Relaxed structures from a DFT study of SiBr4 adsorbed on Si-terminated tetragonal MoSi2(112)

They can include metastable forms and reference structures, such as a clean host or a free molecule. Learned potentials proposed many of the starting structures, and made any amorphous part.

A slab (Br4Mo24Si61), relaxed in rev-vdW-DF2 with the first 48 atoms held:
89
Lattice="12.8556 0 0 -3.222 9.6417 0 0 0 27.5" pbc="T T F"
Si 3.178 3.18 6
Si 9.606 3.18 6
Si -0.039 6.394 6
Si 6.389 6.394 6
Si 3.172 9.608 6
Si 9.6 9.608 6
Si 5.609 2.397 6.673
Si 12.036 2.397 6.673
Si 2.392 5.611 6.673
Si 8.82 5.611 6.673
Si -0.825 8.825 6.673
Si 5.603 8.825 6.673
Mo 1.581 1.583 7.321
Mo 8.009 1.583 7.321
Mo 4.793 4.797 7.321
Mo 11.22 4.797 7.321
Mo 1.576 8.011 7.321
Mo 8.004 8.011 7.321
Si 3.982 0.769 7.968
Si 10.41 0.769 7.968
Si 0.765 3.983 7.968
Si 7.193 3.983 7.968
Si 3.977 7.197 7.968
Si 10.404 7.197 7.968
Si 3.196 3.199 8.641
Si 9.624 3.199 8.641
Si -0.02 6.413 8.641
Si 6.407 6.413 8.641
Si 3.191 9.627 8.641
Si 9.619 9.627 8.641
Mo 5.597 2.385 9.289
Mo 12.024 2.385 9.289
Mo 2.38 5.599 9.289
Mo 8.808 5.599 9.289
Mo -0.836 8.813 9.289
Mo 5.591 8.813 9.289
Si 1.57 1.571 9.937
Si 7.997 1.571 9.937
Si 4.781 4.785 9.937
Si 11.209 4.785 9.937
Si 1.564 7.999 9.937
Si 7.992 7.999 9.937
Si 4 0.787 10.609
Si 10.428 0.787 10.609
Si 0.784 4.001 10.609
Si 7.212 4.001 10.609
Si 3.995 7.215 10.609
Si 10.423 7.215 10.609
Mo 3.188 3.191 11.263
Mo 9.616 3.188 11.262
Mo -0.028 6.402 11.264
Mo 6.4 6.403 11.262
Mo 3.185 9.616 11.266
Mo 9.61 9.617 11.262
Si 5.607 2.409 11.833
Si 8.82 5.619 11.85
Si -0.829 8.834 11.835
Si 12.037 2.402 11.855
Si 2.392 5.615 11.857
Si 5.604 8.828 11.853
Si 1.589 1.571 12.736
Si 8.025 1.57 12.723
Si 4.801 4.787 12.733
Si 11.23 4.783 12.73
Si 1.589 7.997 12.726
Si 8.013 7.999 12.732
Mo 4.025 0.809 13.154
Mo 10.451 0.808 13.169
Mo 0.808 4.021 13.17
Mo 7.236 4.022 13.168
Mo -2.41 7.235 13.169
Mo 4.019 7.234 13.171
Si 3.221 3.147 13.864
Si 9.65 3.151 13.86
Si 0.006 6.358 13.863
Si 6.433 6.365 13.861
Si 3.212 9.572 13.867
Si 9.642 9.581 13.861
Si -0.614 2.307 14.341
Si 5.826 2.293 14.289
Si 2.604 5.513 14.342
Si 9.033 5.516 14.327
Si -0.599 8.724 14.288
Si 5.813 8.733 14.334
Br 2.056 1.247 17.302
Br 1.519 8.413 17.267
Br 5.501 2.285 17.602
Si 4.037 0.691 18.123
Br 3.909 0.515 20.322

A slab (Br4Mo24Si61), relaxed in rev-vdW-DF2 with the first 48 atoms held:
89
Lattice="12.8556 0 0 -3.222 9.6417 0 0 0 27.5" pbc="T T F"
Si 3.178 3.18 6
Si 9.606 3.18 6
Si -0.039 6.394 6
Si 6.389 6.394 6
Si 3.172 9.608 6
Si 9.6 9.608 6
Si 5.609 2.397 6.673
Si 12.036 2.397 6.673
Si 2.392 5.611 6.673
Si 8.82 5.611 6.673
Si -0.825 8.825 6.673
Si 5.603 8.825 6.673
Mo 1.581 1.583 7.321
Mo 8.009 1.583 7.321
Mo 4.793 4.797 7.321
Mo 11.22 4.797 7.321
Mo 1.576 8.011 7.321
Mo 8.004 8.011 7.321
Si 3.982 0.769 7.968
Si 10.41 0.769 7.968
Si 0.765 3.983 7.968
Si 7.193 3.983 7.968
Si 3.977 7.197 7.968
Si 10.404 7.197 7.968
Si 3.196 3.199 8.641
Si 9.624 3.199 8.641
Si -0.02 6.413 8.641
Si 6.407 6.413 8.641
Si 3.191 9.627 8.641
Si 9.619 9.627 8.641
Mo 5.597 2.385 9.289
Mo 12.024 2.385 9.289
Mo 2.38 5.599 9.289
Mo 8.808 5.599 9.289
Mo -0.836 8.813 9.289
Mo 5.591 8.813 9.289
Si 1.57 1.571 9.937
Si 7.997 1.571 9.937
Si 4.781 4.785 9.937
Si 11.209 4.785 9.937
Si 1.564 7.999 9.937
Si 7.992 7.999 9.937
Si 4 0.787 10.609
Si 10.428 0.787 10.609
Si 0.784 4.001 10.609
Si 7.212 4.001 10.609
Si 3.995 7.215 10.609
Si 10.423 7.215 10.609
Mo 3.188 3.189 11.262
Mo 9.616 3.19 11.261
Mo -0.028 6.403 11.262
Mo 6.401 6.403 11.267
Mo 3.182 9.618 11.264
Mo 9.612 9.616 11.262
Si 12.038 2.405 11.849
Si 5.6 8.835 11.836
Si 5.609 2.403 11.851
Si 2.391 5.617 11.852
Si 8.821 5.615 11.854
Si -0.825 8.831 11.853
Si 1.593 1.571 12.731
Si 8.019 1.572 12.736
Si 4.801 4.783 12.727
Si 11.232 4.787 12.729
Si 1.585 7.999 12.731
Si 8.02 7.998 12.723
Mo 4.024 0.808 13.169
Mo 10.454 0.809 13.157
Mo 0.808 4.022 13.17
Mo 7.237 4.021 13.171
Mo -2.409 7.236 13.169
Mo 4.017 7.234 13.162
Si 3.221 3.153 13.86
Si 9.653 3.151 13.858
Si 0.006 6.367 13.86
Si 6.426 6.358 13.866
Si 3.219 9.576 13.865
Si 9.641 9.582 13.86
Si -0.617 2.308 14.326
Si 5.817 2.302 14.327
Si 2.609 5.519 14.331
Si 9.032 5.518 14.336
Si -0.614 8.733 14.333
Si 5.831 8.722 14.292
Br 8.418 2.115 17.169
Br 11.564 0.345 17.596
Br 5.215 8.172 17.58
Si 9.431 0.427 18.184
Br 9.272 0.661 20.375

A slab (Br4Mo24Si61), relaxed in rev-vdW-DF2 with the first 48 atoms held:
89
Lattice="12.8556 0 0 -3.222 9.6417 0 0 0 27.5" pbc="T T F"
Si 3.178 3.18 6
Si 9.606 3.18 6
Si -0.039 6.394 6
Si 6.389 6.394 6
Si 3.172 9.608 6
Si 9.6 9.608 6
Si 5.609 2.397 6.673
Si 12.036 2.397 6.673
Si 2.392 5.611 6.673
Si 8.82 5.611 6.673
Si -0.825 8.825 6.673
Si 5.603 8.825 6.673
Mo 1.581 1.583 7.321
Mo 8.009 1.583 7.321
Mo 4.793 4.797 7.321
Mo 11.22 4.797 7.321
Mo 1.576 8.011 7.321
Mo 8.004 8.011 7.321
Si 3.982 0.769 7.968
Si 10.41 0.769 7.968
Si 0.765 3.983 7.968
Si 7.193 3.983 7.968
Si 3.977 7.197 7.968
Si 10.404 7.197 7.968
Si 3.196 3.199 8.641
Si 9.624 3.199 8.641
Si -0.02 6.413 8.641
Si 6.407 6.413 8.641
Si 3.191 9.627 8.641
Si 9.619 9.627 8.641
Mo 5.597 2.385 9.289
Mo 12.024 2.385 9.289
Mo 2.38 5.599 9.289
Mo 8.808 5.599 9.289
Mo -0.836 8.813 9.289
Mo 5.591 8.813 9.289
Si 1.57 1.571 9.937
Si 7.997 1.571 9.937
Si 4.781 4.785 9.937
Si 11.209 4.785 9.937
Si 1.564 7.999 9.937
Si 7.992 7.999 9.937
Si 4 0.787 10.609
Si 10.428 0.787 10.609
Si 0.784 4.001 10.609
Si 7.212 4.001 10.609
Si 3.995 7.215 10.609
Si 10.423 7.215 10.609
Mo 3.188 3.191 11.263
Mo 9.616 3.188 11.262
Mo -0.028 6.402 11.264
Mo 6.4 6.403 11.262
Mo 3.185 9.616 11.266
Mo 9.61 9.617 11.262
Si 5.607 2.409 11.833
Si 8.82 5.619 11.85
Si -0.829 8.834 11.835
Si 12.037 2.402 11.855
Si 2.392 5.615 11.857
Si 5.604 8.828 11.853
Si 1.589 1.571 12.736
Si 8.025 1.57 12.723
Si 4.801 4.787 12.733
Si 11.23 4.783 12.73
Si 1.589 7.997 12.726
Si 8.013 7.999 12.732
Mo 4.025 0.808 13.154
Mo 10.451 0.808 13.169
Mo 0.808 4.021 13.17
Mo 7.236 4.022 13.168
Mo -2.41 7.235 13.169
Mo 4.019 7.234 13.171
Si 3.221 3.147 13.864
Si 9.65 3.151 13.86
Si 0.006 6.358 13.863
Si 6.433 6.365 13.861
Si 3.211 9.572 13.867
Si 9.642 9.581 13.86
Si -0.614 2.307 14.341
Si 5.826 2.292 14.289
Si 2.604 5.513 14.342
Si 9.033 5.516 14.327
Si -0.599 8.724 14.288
Si 5.813 8.732 14.334
Br 2.031 1.282 17.286
Br 1.473 8.425 17.29
Br 5.484 2.293 17.6
Si 4.002 0.716 18.125
Br 3.858 0.561 20.324

A slab (Br4Mo24Si61), relaxed in rev-vdW-DF2 with the first 48 atoms held:
89
Lattice="12.8556 0 0 -3.222 9.6417 0 0 0 27.5" pbc="T T F"
Si 3.178 3.18 6
Si 9.606 3.18 6
Si -0.039 6.394 6
Si 6.389 6.394 6
Si 3.172 9.608 6
Si 9.6 9.608 6
Si 5.609 2.397 6.673
Si 12.036 2.397 6.673
Si 2.392 5.611 6.673
Si 8.82 5.611 6.673
Si -0.825 8.825 6.673
Si 5.603 8.825 6.673
Mo 1.581 1.583 7.321
Mo 8.009 1.583 7.321
Mo 4.793 4.797 7.321
Mo 11.22 4.797 7.321
Mo 1.576 8.011 7.321
Mo 8.004 8.011 7.321
Si 3.982 0.769 7.968
Si 10.41 0.769 7.968
Si 0.765 3.983 7.968
Si 7.193 3.983 7.968
Si 3.977 7.197 7.968
Si 10.404 7.197 7.968
Si 3.196 3.199 8.641
Si 9.624 3.199 8.641
Si -0.02 6.413 8.641
Si 6.407 6.413 8.641
Si 3.191 9.627 8.641
Si 9.619 9.627 8.641
Mo 5.597 2.385 9.289
Mo 12.024 2.385 9.289
Mo 2.38 5.599 9.289
Mo 8.808 5.599 9.289
Mo -0.836 8.813 9.289
Mo 5.591 8.813 9.289
Si 1.57 1.571 9.937
Si 7.997 1.571 9.937
Si 4.781 4.785 9.937
Si 11.209 4.785 9.937
Si 1.564 7.999 9.937
Si 7.992 7.999 9.937
Si 4 0.787 10.609
Si 10.428 0.787 10.609
Si 0.784 4.001 10.609
Si 7.212 4.001 10.609
Si 3.995 7.215 10.609
Si 10.423 7.215 10.609
Mo 3.188 3.19 11.264
Mo 9.617 3.188 11.262
Mo -0.028 6.403 11.262
Mo 6.399 6.404 11.261
Mo 3.185 9.617 11.267
Mo 9.611 9.617 11.262
Si 5.605 2.408 11.836
Si 8.822 5.619 11.849
Si 12.036 2.403 11.853
Si 2.392 5.617 11.851
Si -0.826 8.831 11.852
Si 5.604 8.829 11.854
Si 1.591 1.571 12.731
Si 8.026 1.57 12.723
Si 4.802 4.786 12.736
Si 11.231 4.785 12.731
Si 1.584 7.997 12.727
Si 8.015 8.001 12.729
Mo 4.023 0.806 13.162
Mo 10.451 0.808 13.169
Mo 0.807 4.022 13.169
Mo 7.237 4.023 13.156
Mo -2.409 7.236 13.17
Mo 4.02 7.235 13.171
Si 3.224 3.148 13.865
Si 9.647 3.154 13.86
Si 0.004 6.367 13.86
Si 6.437 6.365 13.858
Si 3.209 9.572 13.866
Si 9.645 9.58 13.859
Si -0.609 2.305 14.333
Si 5.836 2.294 14.292
Si 2.599 5.517 14.327
Si 9.022 5.522 14.326
Si -0.608 8.733 14.331
Si 5.815 8.732 14.336
Br 5.191 5.32 17.166
Br 5.192 1.736 17.582
Br 8.328 3.536 17.593
Si 6.197 3.629 18.183
Br 6.039 3.868 20.374

A slab (Br4Mo24Si61), relaxed in rev-vdW-DF2 with the first 48 atoms held:
89
Lattice="12.8556 0 0 -3.222 9.6417 0 0 0 27.5" pbc="T T F"
Si 3.178 3.18 6
Si 9.606 3.18 6
Si -0.039 6.394 6
Si 6.389 6.394 6
Si 3.172 9.608 6
Si 9.6 9.608 6
Si 5.609 2.397 6.673
Si 12.036 2.397 6.673
Si 2.392 5.611 6.673
Si 8.82 5.611 6.673
Si -0.825 8.825 6.673
Si 5.603 8.825 6.673
Mo 1.581 1.583 7.321
Mo 8.009 1.583 7.321
Mo 4.793 4.797 7.321
Mo 11.22 4.797 7.321
Mo 1.576 8.011 7.321
Mo 8.004 8.011 7.321
Si 3.982 0.769 7.968
Si 10.41 0.769 7.968
Si 0.765 3.983 7.968
Si 7.193 3.983 7.968
Si 3.977 7.197 7.968
Si 10.404 7.197 7.968
Si 3.196 3.199 8.641
Si 9.624 3.199 8.641
Si -0.02 6.413 8.641
Si 6.407 6.413 8.641
Si 3.191 9.627 8.641
Si 9.619 9.627 8.641
Mo 5.597 2.385 9.289
Mo 12.024 2.385 9.289
Mo 2.38 5.599 9.289
Mo 8.808 5.599 9.289
Mo -0.836 8.813 9.289
Mo 5.591 8.813 9.289
Si 1.57 1.571 9.937
Si 7.997 1.571 9.937
Si 4.781 4.785 9.937
Si 11.209 4.785 9.937
Si 1.564 7.999 9.937
Si 7.992 7.999 9.937
Si 4 0.787 10.609
Si 10.428 0.787 10.609
Si 0.784 4.001 10.609
Si 7.212 4.001 10.609
Si 3.995 7.215 10.609
Si 10.423 7.215 10.609
Mo 3.191 3.188 11.267
Mo 9.615 3.189 11.262
Mo -0.029 6.405 11.263
Mo 6.399 6.402 11.262
Mo 3.183 9.617 11.262
Mo 9.611 9.616 11.264
Si 12.032 2.406 11.835
Si 2.39 5.623 11.833
Si 5.604 8.832 11.85
Si 5.61 2.4 11.853
Si 8.821 5.616 11.855
Si -0.824 8.829 11.857
Si 1.594 1.569 12.726
Si 8.018 1.571 12.732
Si 4.808 4.784 12.723
Si 11.228 4.785 12.736
Si 1.584 8.001 12.733
Si 8.014 7.997 12.73
Mo 4.024 0.807 13.171
Mo 10.451 0.807 13.169
Mo 0.808 4.022 13.154
Mo 7.235 4.022 13.169
Mo -2.409 7.234 13.17
Mo 4.019 7.236 13.167
Si 3.217 3.144 13.867
Si 9.647 3.154 13.86
Si 0.005 6.361 13.863
Si 6.433 6.365 13.86
Si 3.216 9.579 13.861
Si 9.645 9.573 13.863
Si -0.596 2.298 14.289
Si 5.819 2.305 14.334
Si 2.61 5.506 14.288
Si 9.023 5.522 14.342
Si -0.613 8.727 14.342
Si 5.815 8.73 14.327
Br 1.454 2.043 17.31
Br -1.208 4.543 17.265
Br 2.242 5.555 17.596
Si 0.755 3.984 18.123
Br 0.596 3.847 20.323
